Relaxed structures from a DFT study of interstitial H in amorphous InGaZnO4 of low density (5.24 g/cm³)

They can include metastable forms and reference structures, such as a clean host or a free molecule. Learned potentials proposed many of the starting structures, and made any amorphous part.

A periodic cell (Ga24HIn24O96Zn24, charge +1), relaxed in HSE06:
169
Lattice="13.4327 0 0 0 13.4327 0 0 0 13.4327" pbc="T T T"
O 3.07 0.268 0.051
O 1.7 2.822 0.321
Zn 7.279 3.833 0.549
Zn 7.206 12.471 0.457
Ga 3.376 2.021 0.603
In 5.678 6.945 0.698
O 9.892 8.354 0.93
In 1.417 9.993 0.919
O 13.085 5.095 0.979
In 9.661 6.33 0.96
O 12.753 9.593 1.066
Ga 8.457 9.397 1.286
In 4.199 12.618 1.459
Ga 0.969 3.957 1.594
In 12.964 7.279 1.65
O 7.15 8.129 1.621
O 3.212 10.724 1.558
O 8.273 5.148 1.708
Zn 2.867 6.632 1.731
O 4.233 1.368 2.066
O 6.435 13.119 2.131
O 6.982 2.82 2.189
O 1.457 7.878 2.2
Zn 11.718 4.236 2.535
O 2.275 4.89 2.456
O 11.187 6.153 2.532
O 4.642 7.362 2.575
Ga 5.956 1.468 2.688
O 13.254 3.069 2.734
O 8.402 10.555 2.678
Ga 12.476 10.147 2.804
O 5.545 10.356 2.879
Ga 6.038 8.609 2.985
O 0.819 10.645 3.1
O 10.212 3.335 3.227
Ga 3.76 10.548 3.316
In 8.178 4.01 3.441
O 12.373 8.36 3.46
O 3.473 12.399 3.538
O 11.245 11.156 3.618
In 6.923 11.741 3.637
Zn 1.318 8.824 3.889
Ga 10.955 7.292 4.026
O 9.305 8.043 4.031
O 0.104 0.213 4.086
Zn 1.476 12.262 4.092
Ga 0.122 2.045 4.244
Zn 2.198 4.518 4.32
In 9.579 10.136 4.393
O 5.912 1.15 4.482
O 3.315 9.241 4.509
O 7.081 5.243 4.649
Zn 11.922 12.702 4.618
Ga 10.351 2.274 4.699
O 6.279 8.192 4.736
O 1.709 2.726 4.848
Zn 7.843 7 4.946
In 4.389 7.419 4.949
O 10.377 0.441 5.005
Zn 4.384 13.311 5.028
O 8.542 2.648 5.093
O 8.344 11.624 5.189
O 4.078 5.394 5.267
O 12.092 2.611 5.361
O 5.668 11.89 5.358
Ga 7.068 1.808 5.743
O 1.201 5.583 5.727
O 11.384 6.816 5.748
O 0.93 8.748 5.72
O 2.082 11.679 5.881
Zn 6.037 4.837 6.184
In 13.338 7.103 6.213
O 10.283 9.645 6.286
O 12.36 11.878 6.404
Zn 2.05 1.944 6.546
Ga 7.076 12.027 6.483
Ga 9.589 0.281 6.64
O 3.68 0.762 6.579
In 2.584 9.756 6.6
O 7.731 0.386 6.745
O 8.433 6.831 6.738
O 6.015 2.906 6.782
In 2.861 5.459 6.921
O 3.538 7.764 6.947
Zn 10.037 7.815 6.926
O 0.535 1.017 7.257
Ga 11.072 10.942 7.257
In 0.712 12.307 7.272
In 12.367 2.32 7.414
O 10.141 1.881 7.496
Ga 4.562 2.127 7.549
O 3.154 3.384 7.59
O 10.046 12.393 7.856
O 5.885 5.596 8.015
O 7.08 11.38 8.13
O 1.138 10.151 8.207
O 3.905 10.896 8.212
Zn 3.607 12.91 8.187
O 13.206 7.47 8.298
In 7.469 7.02 8.496
O 13.031 3.97 8.579
O 11.528 9.935 8.759
O 2.485 5.848 8.9
O 9.453 7.965 8.931
O 4.476 1.065 9.033
Ga 9.161 2.231 9.028
In 4.152 7.45 8.965
O 6.001 8.377 8.969
Ga 13.215 9.189 8.975
Zn 5.713 10.297 8.972
O 1.79 12.67 9.027
Zn 8.421 12.182 9.154
Zn 6.566 4.29 9.336
O 12.203 1.597 9.431
In 0.285 5.796 9.402
Zn 3.006 4.062 9.486
Zn 10.978 0.013 9.61
O 7.478 2.612 9.594
Zn 0.38 0.426 9.777
In 2.488 10.655 9.813
O 9.106 0.491 9.898
Ga 10.099 9.425 9.872
O 12.459 12.386 10.048
Ga 11.96 3.432 10.087
O 8.139 5.661 10.127
O 10.129 3.301 10.157
O 4.858 3.918 10.301
O 11.759 5.486 10.322
O 3.191 8.752 10.35
O 9.194 10.919 10.404
In 10.009 6.575 10.556
O 2.413 2.829 10.811
O 0.157 9.533 10.752
O 5.961 10.986 10.784
In 4.39 1.957 10.903
O 4.636 6.624 10.906
H 5.521 6.982 11.06
O 0.828 6.127 11.337
O 10.552 8.428 11.312
O 3.229 12.051 11.253
In 7.757 1.221 11.423
O 5.77 0.555 11.519
Zn 8.915 4.194 11.455
Ga 5.039 12.304 11.6
O 0.845 0.722 11.667
O 12.91 3.414 11.716
In 12.695 11.238 11.68
Zn 0.613 7.967 11.88
Ga 1.045 2.52 11.986
Ga 3.587 8.029 12.108
In 4.539 4.833 12.2
Ga 9.25 11.396 12.188
Ga 1.946 12.864 12.34
In 12.481 5.418 12.371
Zn 6.221 10.03 12.445
O 8.059 2.893 12.513
O 10.155 5.511 12.531
O 8.47 13.021 12.588
O 10.947 10.961 12.692
O 5.246 8.489 12.788
O 4.457 2.869 12.867
O 2.071 8.672 12.901
O 0.855 11.548 12.944
O 6.301 5.304 13.141
O 12.484 7.407 13.082
Zn 11.238 8.996 13.097
O 8.002 10.436 13.245
O 3.64 6.374 13.358
O 5.434 11.826 13.358

A periodic cell (Ga24HIn24O96Zn24, charge -1), relaxed in r2SCAN:
169
Lattice="13.4327 0 0 0 13.4327 0 0 0 13.4327" pbc="T T T"
O 3.886 6.243 0.1
O 1.728 2.804 0.383
Zn 7.475 3.85 0.536
Zn 7.235 12.487 0.541
Ga 3.454 2.087 0.575
In 5.776 6.977 0.726
In 1.558 9.94 0.849
O 13.37 5.274 0.878
In 9.689 6.355 1.014
O 10 8.392 1.01
O 12.89 9.58 1.022
Ga 8.539 9.418 1.337
In 4.24 12.663 1.435
In 13.073 7.324 1.548
O 3.316 10.733 1.514
Ga 1.027 4.005 1.621
O 7.225 8.161 1.682
O 8.355 5.129 1.798
Zn 2.984 6.59 1.774
O 4.267 1.4 2.058
O 1.594 7.921 2.131
O 7.06 2.794 2.156
O 6.44 13.129 2.198
O 2.339 4.887 2.525
O 11.291 6.102 2.498
Ga 5.975 1.504 2.718
O 13.213 3.136 2.695
Zn 11.669 4.23 2.748
O 4.709 7.375 2.674
O 8.489 10.596 2.72
Ga 12.554 10.143 2.762
O 5.614 10.372 2.867
Ga 6.084 8.617 3.05
O 0.892 10.656 3.064
O 10.176 3.275 3.336
Ga 3.822 10.586 3.299
O 12.435 8.337 3.395
In 8.161 3.985 3.508
O 3.481 12.429 3.515
O 11.292 11.106 3.602
In 6.989 11.729 3.691
Zn 1.435 8.838 3.827
O 0.044 0.188 3.982
Ga 11.009 7.272 3.961
O 9.331 7.978 3.957
Zn 1.461 12.275 4.08
Ga 0.075 2.022 4.18
Zn 2.212 4.484 4.365
In 9.634 10.066 4.427
O 5.847 1.278 4.531
O 3.369 9.296 4.497
O 7.003 5.269 4.613
Zn 11.893 12.683 4.619
O 1.716 2.641 4.699
Ga 10.295 2.222 4.835
O 6.335 8.235 4.81
Zn 7.864 6.992 4.939
O 10.3 0.367 5.007
In 4.41 7.443 5.024
Zn 4.381 13.324 5.017
O 8.486 2.682 5.199
O 12.085 2.576 5.336
O 4.036 5.393 5.32
O 8.352 11.504 5.321
O 5.683 11.927 5.332
O 11.439 6.69 5.646
O 0.983 8.748 5.637
O 1.188 5.501 5.743
Ga 7.013 1.835 5.846
O 2.038 11.695 5.855
Zn 5.902 4.878 6.095
In 13.388 7.103 6.113
O 10.406 9.457 6.253
Zn 2.011 1.847 6.411
O 12.277 11.84 6.393
O 3.666 0.672 6.598
In 2.602 9.781 6.596
Ga 7.037 12.024 6.552
Ga 9.555 0.157 6.684
O 7.694 0.37 6.742
O 8.459 6.786 6.708
O 5.947 2.945 6.915
In 2.814 5.241 7.014
Zn 10.184 7.591 6.951
O 3.616 7.889 6.961
O 0.49 0.933 7.081
Ga 10.995 10.858 7.236
In 0.644 12.262 7.272
O 10.169 1.804 7.4
In 12.367 2.251 7.417
O 3.01 3.243 7.413
Ga 4.424 2.106 7.574
O 5.783 5.687 7.918
O 9.91 12.23 7.851
O 1.037 10.155 8.131
O 13.041 7.535 8.174
O 3.77 10.93 8.2
O 6.675 11.49 8.189
Zn 3.504 12.908 8.254
O 12.93 3.997 8.491
In 7.57 7.007 8.519
O 2.303 6.008 8.81
O 11.441 9.986 8.829
Zn 6.382 4.11 8.883
In 4.25 7.322 8.941
O 9.773 7.621 8.877
Ga 13.109 9.216 8.921
Ga 9.305 2.172 9.006
O 6.061 8.35 8.986
H 8.479 9.737 8.98
Zn 5.443 10.172 8.969
O 4.318 1.081 9.088
O 1.648 12.647 9.095
In 0.124 5.836 9.22
O 12.215 1.629 9.432
O 7.622 2.788 9.451
Zn 7.865 11.464 9.607
Ga 9.86 9.365 9.726
Zn 10.59 12.812 9.723
In 2.346 10.633 9.828
Zn 0.202 0.403 9.85
O 9.094 0.566 9.929
O 10.142 3.418 10.057
Ga 11.972 3.417 10.085
O 8.097 5.815 10.209
O 12.353 12.391 10.22
O 5.123 3.939 10.31
O 3.465 8.922 10.255
O 11.81 5.514 10.363
Zn 2.566 5.127 10.586
O 9.479 11.277 10.586
In 10.016 6.526 10.713
O 0.267 9.533 10.678
O 6.188 11.039 10.766
In 4.353 2.128 10.868
Zn 8.4 4.08 10.935
O 4.04 6.439 10.91
O 2.462 3.257 10.971
O 0.914 6.083 11.189
O 3.351 12.051 11.167
O 10.247 8.545 11.329
O 5.793 0.626 11.433
In 7.816 1.159 11.455
Ga 5.137 12.362 11.54
O 1.048 0.819 11.579
O 12.919 3.406 11.741
Zn 0.733 7.935 11.792
In 12.728 11.16 11.765
Ga 1.107 2.606 12.008
Ga 3.732 8.013 11.953
In 4.929 4.898 12.155
Ga 2.076 12.897 12.241
O 8.041 2.938 12.4
In 12.519 5.419 12.38
Ga 9.394 11.493 12.398
Zn 6.285 10.054 12.483
O 10.358 5.624 12.661
O 5.335 8.488 12.743
O 2.208 8.602 12.797
O 1.018 11.532 12.846
O 8.567 13.104 12.796
O 4.578 2.926 12.877
O 12.587 7.502 12.922
O 11.051 10.96 12.938
Zn 11.21 8.943 13.003
O 6.64 5.427 13.133
O 8.06 10.48 13.312
O 5.502 11.859 13.313
O 3.166 0.317 13.42

A periodic cell (Ga24HIn24O96Zn24, charge -1), relaxed in HSE06:
169
Lattice="13.4327 0 0 0 13.4327 0 0 0 13.4327" pbc="T T T"
O 3.16 0.308 0.006
O 3.866 6.263 0.071
O 1.737 2.807 0.382
Zn 7.482 3.838 0.536
Ga 3.457 2.079 0.574
Zn 7.235 12.461 0.557
In 5.752 6.988 0.714
O 13.376 5.28 0.861
In 1.565 9.942 0.85
In 9.713 6.33 1.005
O 9.969 8.364 0.995
O 12.909 9.591 1.013
Ga 8.519 9.395 1.337
In 4.236 12.662 1.442
In 13.085 7.325 1.539
O 3.307 10.746 1.528
Ga 1.016 4.004 1.606
O 7.2 8.153 1.682
O 8.409 5.087 1.787
Zn 2.984 6.585 1.773
O 4.285 1.39 2.047
O 1.587 7.918 2.127
O 7.064 2.778 2.162
O 6.441 13.11 2.214
O 2.318 4.886 2.52
O 11.3 6.094 2.497
O 4.699 7.362 2.648
Ga 5.984 1.488 2.723
O 13.211 3.136 2.687
Zn 11.651 4.212 2.74
Ga 12.556 10.142 2.744
O 8.489 10.578 2.713
O 5.607 10.352 2.883
Ga 6.053 8.591 3.047
O 0.887 10.655 3.066
O 10.171 3.242 3.327
Ga 3.822 10.589 3.306
O 12.432 8.336 3.364
In 8.168 3.963 3.497
O 3.486 12.428 3.521
O 11.293 11.093 3.591
In 6.991 11.697 3.687
Zn 1.43 8.847 3.823
O 0.034 0.188 3.965
Ga 11.022 7.27 3.951
O 9.349 7.977 3.968
Zn 1.458 12.278 4.068
Ga 0.062 2.017 4.17
Zn 2.153 4.492 4.353
In 9.641 10.059 4.416
O 5.854 1.286 4.533
O 3.365 9.298 4.497
O 7.044 5.243 4.618
Zn 11.887 12.673 4.612
O 1.696 2.642 4.691
Ga 10.297 2.211 4.83
O 6.316 8.208 4.799
Zn 7.864 6.985 4.941
O 10.306 0.365 5.025
Zn 4.406 13.323 5.019
In 4.399 7.483 5.086
O 8.496 2.671 5.198
O 12.08 2.578 5.334
O 8.35 11.476 5.3
O 5.707 11.932 5.326
O 4.044 5.446 5.364
O 11.455 6.707 5.64
O 0.998 8.714 5.637
Ga 7.024 1.831 5.848
O 1.186 5.504 5.755
O 2.012 11.689 5.855
Zn 5.91 4.883 6.09
In 13.389 7.099 6.13
O 10.402 9.473 6.246
Zn 2.019 1.833 6.389
O 12.283 11.834 6.394
Ga 7.063 12.018 6.539
O 3.669 0.663 6.6
In 2.571 9.796 6.602
Ga 9.571 0.177 6.704
O 7.71 0.362 6.731
O 8.438 6.82 6.721
O 5.946 2.931 6.907
Zn 10.171 7.602 6.938
O 0.477 0.94 7.045
In 2.802 5.201 7.014
O 3.633 7.971 6.994
Ga 10.995 10.862 7.232
In 0.638 12.282 7.264
O 10.19 1.809 7.42
In 12.383 2.274 7.412
O 3.014 3.224 7.4
Ga 4.43 2.095 7.565
O 5.803 5.693 7.915
O 9.925 12.238 7.851
O 1.036 10.164 8.142
O 13.062 7.55 8.181
O 3.757 10.949 8.21
O 6.7 11.455 8.163
Zn 3.482 12.929 8.279
O 12.928 4.03 8.474
In 7.562 7.01 8.529
O 2.307 6.006 8.785
O 11.439 9.992 8.825
Zn 6.391 4.122 8.882
O 9.779 7.616 8.873
Ga 13.109 9.232 8.932
Zn 5.436 10.169 8.923
Ga 9.331 2.184 9.023
In 4.234 7.341 8.951
O 6.051 8.345 8.989
H 8.477 9.712 8.985
O 4.315 1.101 9.093
O 1.62 12.648 9.088
In 0.121 5.854 9.218
O 12.255 1.666 9.416
O 7.654 2.818 9.421
Zn 7.834 11.401 9.626
Ga 9.869 9.348 9.72
Zn 10.558 12.782 9.741
In 2.353 10.64 9.822
Zn 0.183 0.401 9.886
O 9.115 0.599 9.967
O 10.169 3.432 10.063
Ga 11.993 3.434 10.078
O 8.11 5.825 10.212
O 5.161 3.943 10.335
O 3.423 8.91 10.263
O 12.322 12.418 10.29
O 11.82 5.532 10.362
Zn 2.555 5.141 10.575
O 9.456 11.266 10.602
In 10.022 6.521 10.701
O 0.244 9.555 10.688
O 6.16 11.044 10.761
In 4.379 2.145 10.865
Zn 8.412 4.068 10.917
O 4.039 6.434 10.9
O 2.485 3.27 10.976
O 0.911 6.109 11.167
O 3.342 12.069 11.163
O 10.239 8.528 11.318
O 5.81 0.629 11.419
In 7.837 1.143 11.49
Ga 5.129 12.376 11.541
O 1.063 0.832 11.591
O 12.949 3.432 11.726
Zn 0.728 7.959 11.794
In 12.729 11.171 11.798
Ga 1.127 2.619 12.004
Ga 3.718 7.994 11.963
In 4.92 4.9 12.161
Ga 2.073 12.903 12.253
O 8.042 2.93 12.391
In 12.527 5.432 12.37
Ga 9.39 11.478 12.411
Zn 6.267 10.058 12.475
O 10.379 5.633 12.652
O 5.327 8.484 12.729
O 2.205 8.613 12.803
O 8.573 13.09 12.821
O 4.563 2.926 12.872
O 12.59 7.504 12.931
O 11.044 10.934 12.933
O 1.017 11.543 12.859
Zn 11.185 8.917 12.997
O 6.601 5.414 13.176
O 8.049 10.469 13.317
O 5.492 11.873 13.312

A periodic cell (Ga24HIn24O96Zn24, charge -1), relaxed in r2SCAN:
169
Lattice="13.4327 0 0 0 13.4327 0 0 0 13.4327" pbc="T T T"
O 3.165 0.301 0.002
O 3.924 6.159 0.155
O 1.765 2.783 0.382
Zn 7.452 3.912 0.466
Zn 7.255 12.353 0.485
Ga 3.495 2.074 0.555
In 5.804 6.94 0.713
In 1.542 9.885 0.871
O 13.237 5.105 1.044
O 9.986 8.393 1.01
O 12.849 9.6 0.994
In 9.707 6.362 1.204
Ga 8.513 9.402 1.314
In 4.25 12.634 1.423
O 3.314 10.701 1.495
Ga 1.05 3.9 1.678
In 13.085 7.212 1.65
O 7.227 8.134 1.701
O 8.192 5.225 1.798
Zn 3 6.557 1.801
O 4.309 1.381 2.036
O 7.094 2.777 2.065
O 6.487 13.094 2.114
O 1.583 7.882 2.175
Zn 11.741 4.187 2.546
O 2.294 4.878 2.549
Ga 6.037 1.467 2.633
O 13.214 2.967 2.654
O 11.292 6.092 2.658
O 4.707 7.372 2.659
Ga 12.542 10.139 2.733
O 8.477 10.593 2.689
O 5.62 10.341 2.888
O 0.888 10.63 3.04
Ga 6.083 8.581 3.07
O 10.197 3.283 3.187
Ga 3.817 10.541 3.271
In 8.168 3.967 3.439
O 12.437 8.353 3.398
O 3.504 12.397 3.493
O 11.295 11.111 3.584
In 6.979 11.748 3.654
Zn 1.374 8.817 3.866
O 0.074 0.143 3.998
O 9.36 7.988 4.02
Zn 1.489 12.243 4.042
Ga 11.054 7.295 4.082
Ga 0.098 1.976 4.19
O 5.949 1.157 4.438
Zn 2.211 4.513 4.415
In 9.631 10.103 4.404
O 3.333 9.278 4.482
O 7.04 5.215 4.62
Zn 11.922 12.655 4.609
Ga 10.337 2.221 4.672
O 1.72 2.644 4.682
O 6.319 8.171 4.831
Zn 7.873 6.941 4.929
O 10.342 0.375 4.952
In 4.36 7.426 5.021
Zn 4.398 13.307 4.984
O 8.536 2.628 5.095
O 3.957 5.373 5.141
O 8.396 11.622 5.248
O 12.074 2.57 5.3
O 5.683 11.885 5.336
O 0.892 8.802 5.672
Ga 7.044 1.819 5.761
O 11.473 6.817 5.792
O 2.052 11.69 5.832
Zn 5.768 4.798 5.948
O 1.23 5.469 5.864
In 0.042 7.075 6.246
O 10.32 9.59 6.29
Zn 2.024 1.889 6.408
O 12.271 11.879 6.42
O 3.688 0.695 6.539
Ga 7.058 12.02 6.501
Ga 9.561 0.178 6.596
In 2.589 9.781 6.58
O 8.474 6.749 6.72
O 7.701 0.387 6.757
O 5.95 2.926 6.759
O 3.457 7.858 6.918
O 0.481 0.962 7.029
Zn 10.133 7.733 6.969
In 2.983 5.251 7.066
In 0.669 12.295 7.228
Ga 11.024 10.904 7.309
O 10.138 1.792 7.421
In 12.339 2.248 7.379
O 3.029 3.222 7.423
Ga 4.473 2.123 7.531
O 5.13 5.597 7.687
O 9.982 12.353 7.905
O 7.047 11.335 8.126
O 1.081 10.168 8.159
O 3.814 11.014 8.171
Zn 3.518 12.957 8.184
In 7.46 7.477 8.3
O 13.004 7.508 8.281
O 12.835 3.912 8.546
O 5.808 8.567 8.584
O 2.177 5.964 8.817
O 9.374 8.145 8.801
Ga 9.114 2.226 8.899
Zn 6.205 4.433 8.919
In 4.158 7.356 8.929
O 11.532 9.996 8.854
O 4.417 1.065 9.03
Ga 13.194 9.196 8.973
Zn 5.54 10.409 8.958
O 1.671 12.684 9.042
Zn 8.336 12.098 9.231
O 7.619 3.144 9.339
In 0.061 5.764 9.291
O 12.196 1.487 9.397
Zn 10.867 13.427 9.631
O 8.921 0.503 9.837
O 6.794 6.156 9.779
In 2.416 10.679 9.8
Zn 0.273 0.338 9.875
Ga 10.113 9.343 9.928
Ga 11.93 3.343 10.141
O 10.134 3.054 10.188
O 4.922 3.955 10.254
O 3.392 8.914 10.266
O 12.31 12.403 10.291
Zn 2.565 5.028 10.511
O 11.745 5.373 10.453
O 9.213 10.875 10.455
H 7.364 6.133 10.563
O 0.283 9.506 10.737
O 6.07 11.065 10.737
In 4.314 2.104 10.825
O 2.397 3.151 10.933
Zn 8.593 4.113 10.918
O 3.943 6.444 10.907
In 9.894 6.317 11.041
O 3.297 12.086 11.18
O 0.897 5.983 11.251
O 10.603 8.299 11.325
O 5.775 0.641 11.434
In 7.798 1.135 11.543
Ga 5.095 12.379 11.539
O 0.986 0.75 11.641
O 12.889 3.294 11.78
Zn 0.751 7.867 11.812
In 12.729 11.13 11.792
Ga 3.706 8.011 11.94
Ga 1.092 2.538 12.04
In 4.886 4.906 12.116
Ga 9.303 11.329 12.23
O 8.016 2.955 12.346
Ga 2.042 12.862 12.312
Zn 6.21 10.03 12.373
In 12.575 5.33 12.459
O 5.331 8.437 12.711
O 8.564 12.974 12.669
O 4.588 2.917 12.837
O 2.21 8.537 12.849
O 10.96 10.845 12.786
O 0.991 11.502 12.911
O 6.66 5.462 12.977
O 10.524 5.509 12.989
O 12.705 7.405 13.044
Zn 11.325 8.862 13.094
O 7.996 10.409 13.266
O 5.476 11.839 13.295

A periodic cell (Ga24HIn24O96Zn24, charge -1), relaxed in HSE06:
169
Lattice="13.4327 0 0 0 13.4327 0 0 0 13.4327" pbc="T T T"
O 3.166 0.283 0.023
O 3.869 6.218 0.077
O 1.776 2.772 0.39
Zn 7.452 3.886 0.481
Zn 7.254 12.325 0.507
Ga 3.5 2.053 0.563
In 5.759 6.964 0.688
In 1.548 9.891 0.862
O 13.262 5.106 1.024
O 9.953 8.354 0.996
O 12.863 9.646 0.951
In 9.729 6.332 1.205
Ga 8.49 9.37 1.31
In 4.246 12.621 1.432
O 3.309 10.7 1.512
In 13.095 7.19 1.645
Ga 1.049 3.892 1.673
O 7.201 8.114 1.697
O 8.254 5.171 1.803
Zn 2.988 6.548 1.782
O 4.324 1.358 2.033
O 7.099 2.749 2.084
O 6.487 13.064 2.14
O 1.567 7.877 2.164
O 2.292 4.872 2.539
Ga 6.043 1.44 2.646
Zn 11.728 4.164 2.56
O 4.693 7.346 2.608
O 13.214 2.967 2.65
O 11.309 6.076 2.659
Ga 12.541 10.148 2.689
O 8.479 10.569 2.673
O 5.611 10.302 2.91
O 0.881 10.628 3.029
Ga 6.05 8.536 3.062
O 10.194 3.25 3.193
O 12.421 8.36 3.342
Ga 3.814 10.53 3.282
In 8.172 3.938 3.444
O 3.51 12.383 3.502
O 11.3 11.109 3.559
In 6.978 11.696 3.65
Zn 1.355 8.825 3.853
O 0.072 0.145 3.988
O 9.376 7.986 4.03
Zn 1.487 12.241 4.027
Ga 11.068 7.296 4.067
Ga 0.095 1.974 4.185
Zn 2.212 4.525 4.411
In 9.649 10.099 4.38
O 5.945 1.173 4.451
O 3.322 9.261 4.48
O 7.063 5.178 4.636
Zn 11.92 12.648 4.602
Ga 10.341 2.208 4.681
O 1.712 2.653 4.666
O 6.286 8.12 4.816
Zn 7.868 6.921 4.932
O 10.348 0.37 4.975
Zn 4.419 13.303 4.991
O 8.546 2.617 5.106
In 4.337 7.443 5.078
O 3.947 5.402 5.157
O 8.387 11.573 5.222
O 12.076 2.563 5.304
O 5.706 11.888 5.33
O 0.886 8.775 5.663
Ga 7.053 1.817 5.766
O 11.493 6.831 5.774
O 2.022 11.672 5.827
Zn 5.747 4.782 5.937
O 1.238 5.486 5.866
In 0.043 7.069 6.268
O 10.356 9.614 6.26
Zn 2.038 1.888 6.381
O 12.281 11.892 6.427
O 3.688 0.686 6.546
Ga 7.088 12.015 6.484
Ga 9.584 0.204 6.625
In 2.545 9.781 6.582
O 7.724 0.378 6.737
O 8.468 6.788 6.722
O 5.946 2.912 6.756
Zn 10.132 7.763 6.937
O 3.442 7.897 6.944
O 0.485 0.978 7.007
In 2.967 5.239 7.083
In 0.671 12.322 7.216
Ga 11.032 10.914 7.305
O 10.16 1.806 7.441
In 12.357 2.259 7.381
O 3.036 3.218 7.402
Ga 4.471 2.118 7.527
O 5.09 5.604 7.687
O 9.995 12.362 7.91
O 7.061 11.355 8.116
O 1.089 10.157 8.182
O 3.811 11.034 8.177
Zn 3.503 12.975 8.212
In 7.478 7.536 8.296
O 12.995 7.521 8.288
O 12.808 3.925 8.544
O 5.804 8.582 8.554
O 2.121 5.951 8.8
O 9.366 8.225 8.759
Ga 9.139 2.246 8.915
Zn 6.226 4.486 8.918
In 4.164 7.378 8.924
O 11.536 10.022 8.856
Zn 5.552 10.428 8.935
O 4.399 1.091 9.041
Ga 13.187 9.208 8.991
O 1.644 12.673 9.033
Zn 8.36 12.099 9.224
O 7.679 3.22 9.283
In 0.023 5.776 9.291
O 12.217 1.49 9.386
Zn 10.871 0.029 9.677
O 8.913 0.519 9.848
O 6.827 6.209 9.752
In 2.443 10.675 9.79
Zn 0.266 0.323 9.911
Ga 10.119 9.358 9.93
Ga 11.94 3.338 10.149
O 10.157 3.011 10.237
O 5.03 3.939 10.297
O 3.361 8.892 10.268
O 12.284 12.445 10.402
Zn 2.52 5.08 10.518
O 11.737 5.365 10.462
H 7.446 6.14 10.49
O 9.21 10.879 10.47
O 6.047 11.069 10.733
In 4.346 2.124 10.829
O 0.225 9.517 10.761
Zn 8.597 4.091 10.924
O 3.95 6.431 10.867
O 2.444 3.203 10.957
In 9.893 6.303 11.066
O 0.862 6.02 11.239
O 3.295 12.092 11.171
O 10.581 8.286 11.31
O 5.788 0.637 11.421
Ga 5.091 12.385 11.543
O 1.048 0.783 11.627
In 7.809 1.109 11.574
O 12.929 3.31 11.766
Zn 0.72 7.896 11.828
Ga 3.685 7.969 11.949
In 12.723 11.133 11.85
Ga 1.131 2.563 12.037
In 4.869 4.9 12.12
Ga 9.294 11.316 12.244
O 8.008 2.929 12.347
Ga 2.051 12.868 12.313
Zn 6.201 10.027 12.354
In 12.579 5.332 12.457
O 5.319 8.435 12.681
O 8.564 12.959 12.694
O 4.573 2.913 12.846
O 2.199 8.561 12.836
O 10.942 10.821 12.793
O 0.997 11.524 12.92
O 10.544 5.5 12.993
O 6.599 5.433 13.053
O 12.686 7.402 13.066
Zn 11.296 8.84 13.091
O 7.984 10.392 13.268
O 5.471 11.85 13.299
